Relaxed surfaces of NdGaSb2 (I-42d)

Miller indices refer to the conventional cell with roughly a = 4.4 Å, c = 45.3 Å. A slab's termination, or an adsorbate's site, needn't be the most stable one. Unless it was free, the lattice is the bulk crystal's, which may come from another functional.

A (001) slab (8 Ga, 8 Nd and 16 Sb atoms), relaxed in r2SCAN:
32
Lattice="4.3478 0 0 0 8.6956 0 0 0 38.2335" pbc="T T F"
Ga 1.106 3.843 7.908
Ga 3.246 4.836 7.908
Sb 2.152 2.23 9.763
Sb 2.198 6.447 9.765
Nd 0.001 8.686 10.779
Nd 0.001 4.338 10.995
Sb 4.347 2.15 13.447
Sb 0.002 6.526 13.448
Sb 2.175 8.686 13.376
Sb 2.175 4.338 13.503
Nd 2.172 2.154 16.005
Nd 2.176 6.522 16.007
Sb 0 4.338 17.103
Sb 4.347 8.687 17.097
Ga 1.502 1.087 19.117
Ga 2.833 3.259 19.115
Ga 1.507 5.435 19.117
Ga 2.833 7.611 19.118
Sb 4.347 2.183 21.136
Sb 0 6.531 21.131
Nd 2.172 0.02 22.228
Nd 2.176 4.348 22.227
Sb 2.175 6.532 24.731
Sb 4.347 0.024 24.786
Sb 0.002 4.343 24.786
Sb 2.175 2.184 24.857
Nd 0.001 6.531 27.238
Nd 0.001 2.184 27.454
Sb 2.198 4.423 28.469
Sb 2.152 8.64 28.47
Ga 3.246 6.033 30.326
Ga 1.106 7.026 30.325

A (001) slab with CO added as an adsorbate (1 C, 16 Ga, 16 Nd, 1 O and 32 Sb atoms), relaxed in r2SCAN with the first 36 atoms held:
66
Lattice="8.6956 0 0 0 8.6956 0 0 0 38.2335" pbc="T T F"
Ga 1.106 3.843 6.658
Ga 5.454 3.843 6.658
Ga 3.246 4.836 6.658
Ga 7.594 4.836 6.658
Sb 2.152 2.23 8.513
Sb 6.499 2.23 8.513
Sb 2.198 6.447 8.515
Sb 6.546 6.447 8.515
Nd 0.001 8.686 9.529
Nd 4.348 8.686 9.529
Nd 0.001 4.338 9.745
Nd 4.349 4.338 9.745
Sb 2.175 8.686 12.126
Sb 6.522 8.686 12.126
Sb 4.347 2.15 12.197
Sb 8.694 2.15 12.197
Sb 0.002 6.526 12.198
Sb 4.35 6.526 12.198
Sb 2.175 4.338 12.253
Sb 6.522 4.338 12.253
Nd 2.172 2.154 14.755
Nd 6.52 2.154 14.755
Nd 2.176 6.522 14.757
Nd 6.524 6.522 14.757
Sb 4.347 8.687 15.847
Sb 8.694 8.687 15.847
Sb 0 4.338 15.853
Sb 4.348 4.338 15.853
Ga 1.502 1.087 17.867
Ga 5.85 1.087 17.867
Ga 2.833 3.259 17.865
Ga 7.181 3.259 17.865
Ga 1.507 5.435 17.867
Ga 5.855 5.435 17.867
Ga 2.833 7.611 17.868
Ga 7.181 7.611 17.868
Sb 4.343 2.166 19.887
Sb 8.691 2.165 19.886
Sb 4.344 6.514 19.882
Sb 8.691 6.514 19.885
Nd 2.168 4.332 20.979
Nd 6.521 4.331 20.979
Nd 2.169 8.694 20.979
Nd 6.516 8.693 20.979
Sb 4.345 4.342 23.544
Sb 2.165 6.509 23.506
Sb 6.524 6.508 23.506
Sb 4.345 8.693 23.537
Sb 8.692 0.013 23.553
Sb 2.167 2.163 23.599
Sb 6.524 2.163 23.6
Sb 8.692 4.332 23.567
Nd 4.343 6.532 26.027
Nd 8.692 6.546 26.072
Nd 4.344 2.149 26.249
Nd 8.694 2.152 26.225
Sb 2.162 8.645 27.225
Sb 6.527 8.644 27.227
Sb 2.181 4.405 27.273
Sb 6.507 4.404 27.272
C 4.341 2.09 28.84
Ga 3.084 6.905 29.045
Ga 5.603 6.907 29.047
Ga 1.221 5.48 29.503
Ga 7.463 5.477 29.505
O 4.34 2.056 29.975

A (001) slab with CO added as an adsorbate (1 C, 16 Ga, 16 Nd, 1 O and 32 Sb atoms), relaxed in r2SCAN with the first 36 atoms held:
66
Lattice="8.6956 0 0 0 8.6956 0 0 0 38.2335" pbc="T T F"
Ga 1.106 3.843 6.658
Ga 5.454 3.843 6.658
Ga 3.246 4.836 6.658
Ga 7.594 4.836 6.658
Sb 2.152 2.23 8.513
Sb 6.499 2.23 8.513
Sb 2.198 6.447 8.515
Sb 6.546 6.447 8.515
Nd 0.001 8.686 9.529
Nd 4.348 8.686 9.529
Nd 0.001 4.338 9.745
Nd 4.349 4.338 9.745
Sb 2.175 8.686 12.126
Sb 6.522 8.686 12.126
Sb 4.347 2.15 12.197
Sb 8.694 2.15 12.197
Sb 0.002 6.526 12.198
Sb 4.35 6.526 12.198
Sb 2.175 4.338 12.253
Sb 6.522 4.338 12.253
Nd 2.172 2.154 14.755
Nd 6.52 2.154 14.755
Nd 2.176 6.522 14.757
Nd 6.524 6.522 14.757
Sb 4.347 8.687 15.847
Sb 8.694 8.687 15.847
Sb 0 4.338 15.853
Sb 4.348 4.338 15.853
Ga 1.502 1.087 17.867
Ga 5.85 1.087 17.867
Ga 2.833 3.259 17.865
Ga 7.181 3.259 17.865
Ga 1.507 5.435 17.867
Ga 5.855 5.435 17.867
Ga 2.833 7.611 17.868
Ga 7.181 7.611 17.868
Sb 4.342 2.166 19.885
Sb 8.691 2.167 19.886
Sb 4.343 6.518 19.884
Sb 8.692 6.518 19.883
Nd 2.165 0.002 20.984
Nd 6.52 0.002 20.981
Nd 2.169 4.335 20.976
Nd 6.519 4.334 20.973
Sb 4.343 0.004 23.546
Sb 4.346 4.324 23.525
Sb 2.155 6.515 23.51
Sb 6.534 6.518 23.505
Sb 2.171 2.169 23.602
Sb 6.514 2.169 23.595
Sb 8.689 4.328 23.554
Sb 8.689 8.688 23.567
Nd 4.347 6.487 26
Nd 0.007 6.476 26.091
Nd 4.349 2.21 26.213
Nd 8.682 2.187 26.225
Sb 2.182 4.34 27.241
Sb 2.179 8.63 27.226
Sb 6.488 8.637 27.236
Sb 6.509 4.388 27.258
Ga 2.99 6.215 28.916
Ga 5.546 6.182 29.01
Ga 7.433 7.601 29.491
Ga 1.192 7.665 29.622
C 1.987 0.586 30.495
O 2.521 1.458 30.997

A (001) slab (16 Ga, 16 Nd and 32 Sb atoms), relaxed in r2SCAN with the first 36 atoms held:
64
Lattice="8.6956 0 0 0 8.6956 0 0 0 38.2335" pbc="T T F"
Ga 1.106 3.843 6.658
Ga 5.454 3.843 6.658
Ga 3.246 4.836 6.658
Ga 7.594 4.836 6.658
Sb 2.152 2.23 8.513
Sb 6.499 2.23 8.513
Sb 2.198 6.447 8.515
Sb 6.546 6.447 8.515
Nd 0.001 8.686 9.529
Nd 4.348 8.686 9.529
Nd 0.001 4.338 9.745
Nd 4.349 4.338 9.745
Sb 2.175 8.686 12.126
Sb 6.522 8.686 12.126
Sb 4.347 2.15 12.197
Sb 8.694 2.15 12.197
Sb 0.002 6.526 12.198
Sb 4.35 6.526 12.198
Sb 2.175 4.338 12.253
Sb 6.522 4.338 12.253
Nd 2.172 2.154 14.755
Nd 6.52 2.154 14.755
Nd 2.176 6.522 14.757
Nd 6.524 6.522 14.757
Sb 4.347 8.687 15.847
Sb 8.694 8.687 15.847
Sb 0 4.338 15.853
Sb 4.348 4.338 15.853
Ga 1.502 1.087 17.867
Ga 5.85 1.087 17.867
Ga 2.833 3.259 17.865
Ga 7.181 3.259 17.865
Ga 1.507 5.435 17.867
Ga 5.855 5.435 17.867
Ga 2.833 7.611 17.868
Ga 7.181 7.611 17.868
Sb 4.341 2.17 19.885
Sb 8.689 2.169 19.886
Sb 4.342 6.518 19.884
Sb 8.689 6.518 19.882
Nd 2.166 0.002 20.976
Nd 6.515 0.002 20.977
Nd 2.165 4.337 20.978
Nd 6.52 4.336 20.978
Sb 4.342 0.008 23.531
Sb 4.343 4.337 23.544
Sb 2.158 6.515 23.509
Sb 6.529 6.514 23.509
Sb 8.69 0.01 23.551
Sb 2.17 2.169 23.594
Sb 6.517 2.169 23.594
Sb 8.691 4.343 23.571
Nd 4.342 6.53 26.017
Nd 8.691 6.562 26.089
Nd 4.343 2.144 26.195
Nd 8.691 2.158 26.219
Sb 2.172 8.672 27.213
Sb 6.514 8.672 27.211
Sb 2.193 4.396 27.269
Sb 6.492 4.397 27.269
Ga 3.08 6.914 29.012
Ga 5.604 6.911 29.011
Ga 1.222 5.467 29.486
Ga 7.464 5.47 29.487

A (001) slab (16 Ga, 16 Nd and 32 Sb atoms), relaxed in HSE06+D4 with the first 36 atoms held:
64
Lattice="8.6956 0 0 0 8.6956 0 0 0 38.2335" pbc="T T F"
Ga 1.106 3.843 6.658
Ga 5.454 3.843 6.658
Ga 3.246 4.836 6.658
Ga 7.594 4.836 6.658
Sb 2.152 2.23 8.513
Sb 6.499 2.23 8.513
Sb 2.198 6.447 8.515
Sb 6.546 6.447 8.515
Nd 0.001 8.686 9.529
Nd 4.348 8.686 9.529
Nd 0.001 4.338 9.745
Nd 4.349 4.338 9.745
Sb 2.175 8.686 12.126
Sb 6.522 8.686 12.126
Sb 4.347 2.15 12.197
Sb 8.694 2.15 12.197
Sb 0.002 6.526 12.198
Sb 4.35 6.526 12.198
Sb 2.175 4.338 12.253
Sb 6.522 4.338 12.253
Nd 2.172 2.154 14.755
Nd 6.52 2.154 14.755
Nd 2.176 6.522 14.757
Nd 6.524 6.522 14.757
Sb 4.347 8.687 15.847
Sb 8.694 8.687 15.847
Sb 0 4.338 15.853
Sb 4.348 4.338 15.853
Ga 1.502 1.087 17.867
Ga 5.85 1.087 17.867
Ga 2.833 3.259 17.865
Ga 7.181 3.259 17.865
Ga 1.507 5.435 17.867
Ga 5.855 5.435 17.867
Ga 2.833 7.611 17.868
Ga 7.181 7.611 17.868
Sb 4.342 2.17 19.867
Sb 8.69 2.168 19.868
Sb 4.343 6.516 19.866
Sb 8.69 6.516 19.865
Nd 2.167 0.003 20.892
Nd 6.516 0.002 20.892
Nd 2.165 4.334 20.895
Nd 6.522 4.334 20.895
Sb 4.343 0.012 23.377
Sb 8.691 0.013 23.397
Sb 2.171 2.167 23.443
Sb 6.517 2.167 23.442
Sb 4.343 4.336 23.389
Sb 8.691 4.345 23.418
Sb 2.156 6.514 23.354
Sb 6.532 6.514 23.354
Nd 4.343 6.537 25.79
Nd 8.691 6.566 25.869
Nd 4.344 2.144 25.992
Nd 8.691 2.167 26.014
Sb 2.17 8.667 26.918
Sb 6.517 8.666 26.918
Sb 2.198 4.404 26.959
Sb 6.488 4.406 26.959
Ga 3.07 6.927 28.742
Ga 5.614 6.924 28.741
Ga 1.23 5.442 29.197
Ga 7.456 5.443 29.199

A (001) slab with CO added as an adsorbate (1 C, 16 Ga, 16 Nd, 1 O and 32 Sb atoms), relaxed in HSE06+D4 with the first 36 atoms held:
66
Lattice="8.6956 0 0 0 8.6956 0 0 0 38.2335" pbc="T T F"
Ga 1.106 3.843 6.658
Ga 5.454 3.843 6.658
Ga 3.246 4.836 6.658
Ga 7.594 4.836 6.658
Sb 2.152 2.23 8.513
Sb 6.499 2.23 8.513
Sb 2.198 6.447 8.515
Sb 6.546 6.447 8.515
Nd 0.001 8.686 9.529
Nd 4.348 8.686 9.529
Nd 0.001 4.338 9.745
Nd 4.349 4.338 9.745
Sb 2.175 8.686 12.126
Sb 6.522 8.686 12.126
Sb 4.347 2.15 12.197
Sb 8.694 2.15 12.197
Sb 0.002 6.526 12.198
Sb 4.35 6.526 12.198
Sb 2.175 4.338 12.253
Sb 6.522 4.338 12.253
Nd 2.172 2.154 14.755
Nd 6.52 2.154 14.755
Nd 2.176 6.522 14.757
Nd 6.524 6.522 14.757
Sb 4.347 8.687 15.847
Sb 8.694 8.687 15.847
Sb 0 4.338 15.853
Sb 4.348 4.338 15.853
Ga 1.502 1.087 17.867
Ga 5.85 1.087 17.867
Ga 2.833 3.259 17.865
Ga 7.181 3.259 17.865
Ga 1.507 5.435 17.867
Ga 5.855 5.435 17.867
Ga 2.833 7.611 17.868
Ga 7.181 7.611 17.868
Sb 4.341 2.169 19.867
Sb 8.69 2.167 19.867
Sb 4.342 6.515 19.864
Sb 8.69 6.516 19.867
Nd 2.168 0.003 20.892
Nd 6.515 0.002 20.892
Nd 2.165 4.333 20.893
Nd 6.521 4.332 20.893
Sb 4.343 -0.001 23.378
Sb 8.691 0.015 23.397
Sb 2.164 2.166 23.444
Sb 6.524 2.166 23.443
Sb 4.343 4.342 23.386
Sb 8.69 4.335 23.416
Sb 2.163 6.513 23.352
Sb 6.524 6.512 23.352
Nd 4.343 6.54 25.802
Nd 8.69 6.554 25.857
Nd 4.344 2.15 26.011
Nd 8.691 2.16 26.021
Sb 2.164 8.648 26.935
Sb 6.523 8.647 26.935
Sb 2.191 4.407 26.963
Sb 6.495 4.407 26.962
C 4.345 2.127 28.606
Ga 3.074 6.92 28.771
Ga 5.611 6.92 28.772
Ga 1.229 5.447 29.21
Ga 7.456 5.447 29.21
O 4.341 2.116 29.734
